Relaxed structures: amorphous Si67B17Li16 oxide

A learned potential made each cell by melting and quenching, and DFT then relaxed it at 0 K.

A cell of the glass, with its volume free (B6Li6O62Si25), relaxed in r2SCAN+rVV10:
99
Lattice="11.2954 0 0 0 11.2954 0 0 0 11.2954" pbc="T T T"
Li 1.938 9.173 0.394
O 0.928 2.391 0.538
Si 5.702 10.623 0.668
O 4.091 10.707 0.763
O 8.595 4.583 0.979
O 10.812 7.056 1.337
Li 11.059 10.225 1.306
B 1.957 2.491 1.428
O 6.508 3.015 1.368
B 0.729 7.3 1.571
Li 9.074 8.032 1.608
O 2.82 1.496 1.698
O 1.929 7.642 1.748
O 1.606 10.41 1.725
Si 2.987 11.179 1.951
O 2.088 3.69 2.102
Si 7.567 4.036 2.098
O 6.406 10.752 2.13
O 8.973 9.729 2.43
O 6.817 5.298 2.831
Li 2.521 9.037 3.046
Si 7.804 10.608 2.99
O 8.415 3.347 3.306
O 3.597 10.693 3.339
O 8.271 0.808 3.445
O 8.962 6.752 3.543
Si 2.608 3.86 3.603
O 3.245 5.364 3.782
O 3.708 2.763 4.035
Si 7.465 6.19 4.001
Li 5.223 10.941 3.983
Si 7.827 2.14 4.214
O 6.216 2.354 4.204
O 6.585 7.518 4.328
O 7.002 10.111 4.38
O 11.259 7.993 4.521
O 1.357 3.613 4.648
Si 9.795 7.396 4.807
O 2.541 7.818 4.827
Si 4.887 2.528 5.09
Si 3.035 6.282 5.097
Si 7.207 8.752 5.206
O 7.663 5.436 5.446
O 8.803 8.52 5.438
Si 1.167 8.367 5.56
O 8.264 2.185 5.771
B 1.332 4.274 5.834
O 1.314 9.947 5.787
O 4.794 1.097 5.871
O 1.784 5.578 5.86
O 9.87 6.215 5.94
O 4.307 6.258 6.105
O 4.861 3.725 6.17
B 8.594 5.875 6.383
O 6.475 8.889 6.627
O 0.934 7.683 6.971
O 7.518 11.277 7.036
O 0.106 0.569 7.139
O 1.044 3.744 7.058
Si 4.602 5.009 7.129
Si 1.356 10.843 7.146
O 2.722 0.359 7.212
Si 7.909 1.54 7.215
Si 4.269 0.667 7.359
O 8.275 6.137 7.659
Si 6.619 10.1 7.708
O 5.116 10.698 7.906
O 6.728 2.32 7.991
O 9.222 1.676 8.122
O 3.294 4.811 8.062
O 5.864 5.202 8.09
B 0.455 7.156 8.126
Si 1.712 4.582 8.32
O 4.437 1.891 8.411
Si 10.489 0.768 8.474
O 1.265 9.931 8.494
O 0.883 5.954 8.6
B 5.641 2.379 8.835
Si 7.164 5.847 8.814
O 10.894 7.921 8.888
O 7.318 9.59 9.039
O 10.103 10.572 9.002
Si 11.253 9.476 9.389
O 0.03 1.521 9.617
O 1.568 3.678 9.64
O 6.66 7.153 9.599
O 7.961 4.816 9.765
O 5.729 2.893 10.098
Si 7.253 8.531 10.298
Si 0.397 2.874 10.404
O 10.4 3.861 10.467
O 8.226 2.421 10.831
Si 8.83 3.939 10.793
Li 10.306 7.584 10.845
O 0.217 9.306 10.932
O 8.59 8.21 11.058
O 6.299 0.643 11.193
Si 6.66 2.206 11.24
O 6.106 9.234 11.247

A cell of the glass, with its volume free (B6Li6O62Si25), relaxed in r2SCAN+rVV10:
99
Lattice="11.0366 0 0 0 11.0366 0 0 0 11.0366" pbc="T T T"
O 4.461 10.268 0.08
Li 0.986 10.887 0.072
O 2.359 3.541 0.166
B 5.494 9.347 0.223
O 5.291 1.707 0.4
O 2.167 7.961 0.552
Si 1.568 2.24 0.652
O 2.707 1.037 0.905
Si 4.275 0.595 0.993
O 6.395 9.474 1.231
O 9.269 3.291 1.349
Si 7.823 4.016 1.286
O 4.46 4.64 1.335
Si 8.007 9.39 1.282
O 7.985 5.595 1.457
O 8.746 7.987 1.501
O 9.884 0.831 1.966
O 0.779 2.637 2.046
Si 2.199 8.16 2.139
Si 10.234 2.391 2.281
O 6.736 3.53 2.391
O 4.709 0.331 2.519
Si 8.688 6.654 2.474
Si 5.224 4.058 2.648
O 3.694 8.548 2.57
O 1.179 9.399 2.552
O 8.31 10.266 2.644
O 10.218 6.059 2.715
O 1.62 6.836 2.883
B 9.484 10.937 2.867
O 4.44 2.802 3.285
O 5.24 5.308 3.653
B 4.383 8.186 3.739
Si 4.713 1.294 3.826
O 9.752 2.614 3.798
Si 0.276 6.62 3.752
O 8.095 6.934 3.897
O 10.275 10.615 3.938
Si 0.439 9.545 4.005
O 5.572 8.597 4.064
Li 6.615 10.11 4.063
O 10.816 8.087 4.342
O 3.647 7.241 4.525
O 6.075 1.067 4.66
O 3.447 0.893 4.758
Si 4.326 5.837 4.868
B 9.783 3.189 5.012
Li 6.681 7.346 4.969
O 0.474 5.767 5.103
O 1.488 9.997 5.131
O 3.283 4.667 5.286
Li 9.015 7.686 5.35
O 8.637 3.698 5.573
O 10.981 3.309 5.698
O 6.707 10.313 6.025
B 6.279 0.661 6.098
O 5.416 6.136 6.05
Si 3.518 0.961 6.373
Si 0.282 4.768 6.362
O 7.648 7.931 6.531
B 1.68 9.93 6.482
O 7.37 1.415 6.721
Si 3.057 3.972 6.746
O 2.843 2.377 6.82
O 5.03 0.83 6.867
Si 8.63 4.239 7.117
Si 6.853 9.145 7.129
O 2.621 10.781 7.054
O 9.975 5.184 7.228
O 0.96 9.049 7.221
O 1.636 4.636 7.254
O 4.43 4.319 7.536
O 7.169 4.806 7.478
Si 5.662 5.384 7.462
O 5.331 8.794 7.697
Si 7.845 1.689 8.205
O 8.853 3.005 8.18
O 7.474 9.715 8.546
O 5.508 6.365 8.728
Si 0.585 8.946 8.825
O 10.026 9.22 8.929
O 8.944 0.688 8.953
Si 5.02 7.874 8.972
Li 3.145 10.12 8.99
O 6.539 1.897 9.139
O 3.419 8.066 9.189
O 0.947 7.403 9.327
Si 8.778 10.131 9.359
Li 10.294 2.067 9.465
O 1.437 9.983 9.653
O 4.702 3.736 9.983
Si 2.347 7.268 10.145
Si 5.924 2.74 10.358
O 3.035 5.822 10.364
O 5.683 8.338 10.374
O 0.52 1.641 10.675
O 7.165 3.621 10.901
Si 3.646 4.461 10.982
O 8.59 10.069 10.967

A cell of the glass, with its volume free (B6Li6O62Si25), relaxed in r2SCAN+rVV10:
99
Lattice="10.9389 0 0 0 10.9389 0 0 0 10.9389" pbc="T T T"
Si 1.537 1.079 0.08
O 8.994 9.943 0.07
O 10.913 0.724 0.169
O 6.243 2.26 0.267
O 4.141 9.536 0.287
O 10.729 4.521 0.358
O 2.075 7.86 0.548
O 2.278 5.198 0.613
Si 1.253 3.97 0.834
O 8.374 3.437 1.107
O 4.462 7.107 1.228
O 7.252 8.229 1.17
Si 3.48 8.399 1.203
O 5.479 4.607 1.338
O 2.219 0.578 1.471
O 3.944 2.518 1.527
Si 5.492 3.002 1.504
Li 9.271 4.998 1.71
Si 5.025 5.921 2.159
Si 3.244 1.361 2.426
O 1.118 3.614 2.387
O 8.955 6.604 2.492
Si 7.646 7.432 2.543
O 3.207 8.947 2.708
O 6.117 2.529 2.972
Li 8.302 2.895 2.965
O 6.306 6.496 2.96
O 4.423 0.497 3.098
O 3.903 5.482 3.246
O 7.017 0.152 3.416
B 1.543 3.09 3.566
O 2.425 2.049 3.656
Si 5.782 1.104 3.765
O 7.385 8.508 3.78
O 9.388 10.161 3.803
O 2.088 6.937 3.882
Si 2.281 8.554 3.982
O 0.919 9.406 3.967
B 2.992 5.948 4.154
O 9.406 3.47 4.291
Si 7.832 9.993 4.324
O 1.117 3.594 4.742
Li 6.398 7.235 4.802
Si 10.478 9.544 4.802
Si 10.521 3.938 5.272
O 10.09 8.056 5.299
O 5.575 1.231 5.353
O 3.026 5.394 5.397
O 2.975 8.902 5.412
O 7.986 6.391 5.724
O 10.466 5.49 5.805
O 7.688 10.166 5.872
O 5.564 5.874 6.027
O 4.682 3.43 6.093
Si 9.551 6.783 6.086
O 10.563 10.572 6.095
Si 4.247 4.937 6.327
Li 1.633 2.184 6.379
Si 5.192 2.022 6.715
O 10.801 3.07 6.688
Li 8.568 0.548 6.8
Si 7.007 5.582 6.763
O 7.363 4.061 6.957
Si 2.674 8.743 7.01
O 3.139 7.245 7.341
O 1.652 0.579 7.461
O 3.879 1.498 7.498
O 1.115 8.975 7.476
Si 0.42 10.468 7.523
O 8.827 2.393 7.713
O 9.468 7.147 7.682
O 6.44 2.023 7.767
B 9.939 3.177 7.755
O 3.559 9.781 7.838
O 3.845 5.098 7.894
B 7.517 3.048 7.999
O 7.02 6.325 8.192
B 3.434 6.338 8.302
Si 3.21 0.323 8.453
O 10.268 4.081 8.74
O 10.236 10.753 8.707
Si 8.338 6.993 8.85
O 7.493 3.554 9.354
O 4.602 0.246 9.529
Li 6.257 1.089 9.487
O 7.781 8.344 9.48
O 3.341 6.631 9.615
O 0.755 6.239 9.669
O 2.203 0.376 9.768
Si 10.418 5.231 9.857
O 9.057 6.087 9.995
Si 9.673 0.235 10.219
O 8.515 1.374 10.196
B 4.988 10.266 10.452
Si 2.075 6.502 10.595
O 6.371 10.204 10.604
Si 7.788 2.766 10.747
O 1.654 2.696 10.875
Si 7.592 9.156 10.86

A cell of the glass, with its volume free (B7Li5O61Si24), relaxed in r2SCAN+rVV10:
97
Lattice="10.8775 0 0 0 10.8775 0 0 0 10.8775" pbc="T T T"
O 4.896 8.429 0.119
O 0.57 0.308 0.449
O 8.63 3.382 0.4
O 9.098 9.241 0.541
O 1.603 3.557 0.945
O 0.435 7.949 0.892
O 5.285 0.087 0.962
O 2.774 0.787 1.079
O 4.72 2.617 1.172
Si 1.357 6.686 1.278
Si 5.335 9.394 1.341
B 1.457 0.627 1.418
Si 4.236 1.141 1.61
O 6.809 8.961 1.771
Si 8.809 3.192 2.001
O 2.703 7.145 2.041
Si 8.389 9.021 1.97
O 0.626 5.614 2.252
O 10.36 3.298 2.379
Si 0.923 4.009 2.379
O 8.238 1.783 2.542
O 4.259 9.198 2.517
O 1.1 0.748 2.729
O 8.842 7.634 2.67
O 7.968 4.342 2.788
O 8.819 10.201 2.99
Si 3.449 7.982 3.19
O 4.3 1.111 3.251
O 6.452 0.22 3.642
Si 8.043 0.586 3.625
O 1.835 3.694 3.669
B 0.495 0.668 3.944
B 5.519 1.185 3.89
O 4.535 7.108 4.007
Si 9.307 7.417 4.202
O 2.411 8.717 4.185
O 0.011 7.707 4.304
Si 8.036 4.601 4.385
O 10.817 1.767 4.512
O 0.452 10.357 4.633
O 5.833 2.181 4.734
O 8.868 5.949 4.676
Si 0.966 8.86 4.898
Li 3.118 0.164 5.006
O 6.549 4.648 5.024
O 8.519 0.931 5.128
Si 2.481 3.328 5.157
O 8.928 3.507 5.165
O 3.971 4.068 5.167
B 4.91 7.198 5.324
O 8.591 8.421 5.256
O 2.612 1.805 5.547
Si 5.449 3.548 5.506
Si 9.622 2.061 5.587
O 6.216 7.388 5.661
O 1.609 4.068 6.326
O 3.932 7.13 6.261
Si 7.464 8.107 6.366
O 1.087 8.614 6.507
O 2.897 10.191 6.661
O 7.044 9.549 6.929
Li 9.694 4.324 6.957
O 10.044 2.326 7.078
O 5.677 3.231 7.079
B 2.264 9.156 7.136
Li 2.216 0.944 7.309
O 8.121 7.153 7.521
O 0.018 5.676 7.589
O 6.368 0.747 7.722
Si 1.379 4.88 7.701
Si 3.567 7.057 7.834
Li 0.176 7.51 7.884
B 6.393 10.273 7.878
O 2.736 5.712 8.047
O 2.658 8.343 8.209
Si 6.159 2.238 8.262
Li 0.184 2.232 8.594
O 4.923 7.086 8.713
O 7.539 2.824 8.917
O 5.809 9.652 8.941
O 1.249 0.805 9.023
O 1.317 3.886 9.082
Si 8.345 6.846 9.102
O 5.044 2.273 9.441
O 8.365 5.256 9.389
O 9.771 7.477 9.579
Si 5.686 8.179 9.622
O 0.246 9.603 9.643
B 0.768 0.008 9.943
O 7.157 7.564 9.927
Si 7.702 3.95 10.08
O 3.633 4.295 10.338
Si 2.037 4.378 10.479
Si 4.895 3.37 10.632
Si 10.351 8.598 10.636
O 6.228 4.297 10.662
O 1.683 5.942 10.751

A cell of the glass, with its volume free (B6Li6O62Si25), relaxed in r2SCAN+rVV10:
99
Lattice="10.9523 0 0 0 10.9523 0 0 0 10.9523" pbc="T T T"
O 8.678 2.531 0.044
O 0.702 10.058 0.025
O 3.612 3.208 0.225
B 2.376 3.993 0.262
O 2.682 5.409 0.276
Si 6.984 5.741 0.305
Si 5.153 3.427 0.54
O 5.57 5.016 0.557
O 0.266 6.524 0.619
O 8.187 4.751 0.773
Si 3.832 8.859 0.936
B 8.728 3.505 0.993
O 2.538 7.892 0.956
Si 1.839 6.463 1.094
O 7.05 7.067 1.209
O 3.143 10.276 1.321
Si 1.559 10.535 1.337
O 9.473 9.833 1.445
O 1.393 1.166 1.491
O 1.652 3.733 1.562
O 5.524 2.775 2.011
O 4.934 8.416 2.001
O 9.307 3.251 2.192
Si 1.815 2.395 2.418
Si 6.203 7.579 2.492
O 0.835 9.848 2.644
O 1.672 6.192 2.729
Li 0.644 4.554 2.945
Si 10.19 10.059 2.875
O 3.219 2.302 3.189
Li 10.559 7.055 3.192
O 7.162 8.545 3.334
Si 4.778 2.629 3.458
O 5.77 6.36 3.459
O 9.881 0.534 3.554
O 0.685 2.579 3.593
Si 9.047 4.06 3.592
O 7.495 4.419 3.713
O 10.064 5.27 3.745
O 9.675 8.827 3.791
O 5.005 4.012 4.313
Si 1.973 6.685 4.28
O 3.354 7.537 4.277
O 5.309 1.427 4.408
Si 10.479 1.781 4.406
Si 6.2 5.112 4.381
Si 8.26 8.478 4.504
O 3.959 10.09 4.645
O 9.327 2.897 4.745
O 0.659 7.434 4.777
O 2.114 5.344 5.241
O 8.45 7.011 5.198
Li 10.233 6.206 5.44
Si 3.876 8.639 5.355
Si 4.723 0.34 5.467
O 7.901 9.532 5.623
O 0.175 1.252 5.758
O 6.623 5.502 5.924
O 5.33 8.332 6.006
Li 0.897 8.428 6.348
O 3.567 0.955 6.441
B 7.728 6.588 6.406
O 5.866 10.702 6.413
O 2.786 8.587 6.567
Li 7.914 3.943 6.719
Si 6.683 9.233 6.714
Si 2.257 5.498 6.876
Li 5.442 6.659 7.044
O 8.663 5.752 7.244
O 3.636 6.314 7.232
O 7.163 7.592 7.179
Si 0.068 0.897 7.325
O 9.623 0.125 7.514
O 1.951 4.085 7.545
O 1.412 6.804 7.462
B 2.749 7.528 7.603
O 1.346 10.874 7.608
Si 2.887 0.484 7.835
O 0.207 2.248 8.223
O 7.32 9.787 8.165
O 3.747 10.334 8.625
Si 8.405 10.869 8.583
O 2.743 1.836 8.708
Si 1.603 2.99 8.714
O 7.692 1.359 8.788
O 8.137 3.873 8.778
Si 8.537 5.484 8.862
O 3.053 8.028 8.876
B 3.737 9.127 9.268
Si 7.635 2.626 9.749
O 9.914 5.826 9.658
O 7.292 6.128 9.699
O 9.168 10.515 9.958
O 1.466 3.652 10.141
O 6.143 2.803 10.344
O 9.945 8.091 10.348
O 4.48 9.011 10.428
B 10.385 6.809 10.509
Si 10.075 9.616 10.902
